Relaxed structures: α-FeSi2 on AlP(001)

The contact is strained to fit the semiconductor's face, in one or more orientations, and the learned potential PET-MAD chose the terminations. DFT then relaxed each cell, with the semiconductor's middle held.

A periodic cell with two interfaces (Al32Fe32P36Si48), relaxed in r2SCAN:
148
Lattice="7.7385 0 0 0 7.7385 0 0.0021 -0.0089 39.4675" pbc="T T T"
P 0 1.935 0.684
P 3.869 1.935 0.684
P 0 5.804 0.684
P 3.869 5.804 0.684
Al 1.935 1.935 2.052
Al 5.804 1.935 2.052
Al 1.935 5.804 2.052
Al 5.804 5.804 2.052
P 1.935 0 3.42
P 5.804 0 3.42
P 1.935 3.869 3.42
P 5.804 3.869 3.42
Al 0 0 4.788
Al 3.869 0 4.788
Al 0 3.869 4.788
Al 3.869 3.869 4.788
P 0 1.934 6.154
P 3.869 1.934 6.154
P 0 5.804 6.154
P 3.869 5.804 6.154
Al 1.935 1.933 7.522
Al 5.804 1.933 7.522
Al 1.935 5.803 7.522
Al 5.804 5.803 7.522
P 1.935 -0.002 8.884
P 5.805 -0.001 8.884
P 1.935 3.868 8.884
P 5.805 3.868 8.884
Al 0.001 -0.002 10.222
Al 3.87 -0.002 10.222
Al 0.001 3.868 10.222
Al 3.87 3.868 10.222
P 0.003 1.932 11.625
P 3.872 1.932 11.625
P 0.003 5.802 11.625
P 3.872 5.802 11.625
Fe 0.001 -0.003 12.835
Fe 3.871 -0.003 12.835
Fe 0.001 3.866 12.835
Fe 3.871 3.866 12.835
Fe 1.937 1.932 12.901
Fe 5.806 1.932 12.901
Fe 1.937 5.801 12.901
Fe 5.806 5.801 12.901
Si 1.936 -0.003 14.085
Si 5.806 -0.003 14.085
Si 1.936 3.866 14.085
Si 5.806 3.866 14.085
Si 0.002 1.931 14.19
Si 3.871 1.931 14.19
Si 0.002 5.801 14.19
Si 3.871 5.801 14.19
Si 0.003 1.93 16.511
Si 3.872 1.93 16.511
Si 1.937 3.865 16.465
Si 5.806 3.865 16.465
Si 0.003 5.799 16.511
Si 3.872 5.799 16.511
Si 1.937 7.734 16.465
Si 5.806 7.734 16.465
Fe 1.937 1.93 17.871
Fe 5.807 1.93 17.871
Fe 0.003 3.864 17.875
Fe 3.872 3.864 17.875
Fe 1.937 5.799 17.871
Fe 5.807 5.799 17.871
Fe 0.003 7.733 17.875
Fe 3.872 7.733 17.875
Si 0.003 1.929 19.235
Si 3.872 1.929 19.235
Si 1.937 3.864 19.232
Si 5.807 3.864 19.232
Si 0.003 5.799 19.235
Si 3.872 5.799 19.235
Si 1.937 7.733 19.232
Si 5.807 7.733 19.232
Si 0.003 1.929 21.569
Si 3.873 1.929 21.569
Si 1.938 3.863 21.571
Si 5.807 3.863 21.571
Si 0.003 5.798 21.569
Si 3.873 5.798 21.569
Si 1.938 7.732 21.571
Si 5.807 7.732 21.571
Fe 0.003 -0.006 22.933
Fe 3.873 -0.006 22.933
Fe 1.938 1.929 22.93
Fe 5.807 1.929 22.93
Fe 0.003 3.863 22.933
Fe 3.873 3.863 22.933
Fe 1.938 5.798 22.93
Fe 5.807 5.798 22.93
Si 0.004 1.928 24.296
Si 3.873 1.928 24.296
Si 1.938 3.863 24.342
Si 5.807 3.863 24.342
Si 0.004 5.798 24.296
Si 3.873 5.798 24.296
Si 1.938 7.732 24.342
Si 5.807 7.732 24.342
Si 0.003 1.929 26.622
Si 3.873 1.929 26.622
Si 0.003 5.798 26.622
Si 3.873 5.798 26.622
Si 1.938 -0.006 26.727
Si 5.807 -0.006 26.727
Si 1.938 3.864 26.727
Si 5.807 3.864 26.727
Fe 0.004 -0.006 27.915
Fe 3.873 -0.006 27.915
Fe 0.004 3.864 27.915
Fe 3.873 3.864 27.915
Fe 1.938 1.929 27.981
Fe 5.807 1.929 27.981
Fe 1.938 5.798 27.981
Fe 5.807 5.798 27.981
P 0.003 1.929 29.193
P 3.873 1.929 29.193
P 0.003 5.798 29.193
P 3.873 5.798 29.193
Al 1.938 1.926 30.6
Al 5.807 1.926 30.6
Al 1.938 5.795 30.6
Al 5.807 5.795 30.6
P 1.937 3.861 31.942
P 5.807 3.861 31.942
P 1.937 7.73 31.942
P 5.807 7.73 31.942
Al 0.003 3.86 33.309
Al 3.872 3.86 33.309
Al 0.003 7.73 33.309
Al 3.872 7.73 33.309
P 0.002 1.926 34.68
P 3.871 1.926 34.68
P 0.002 5.795 34.68
P 3.871 5.795 34.68
Al 1.937 1.926 36.048
Al 5.806 1.926 36.048
Al 1.937 5.795 36.048
Al 5.806 5.795 36.048
P 1.937 -0.009 37.416
P 5.806 -0.009 37.416
P 1.937 3.86 37.416
P 5.806 3.86 37.416
Al 0.002 -0.009 38.784
Al 3.871 -0.009 38.784
Al 0.002 3.86 38.784
Al 3.871 3.86 38.784
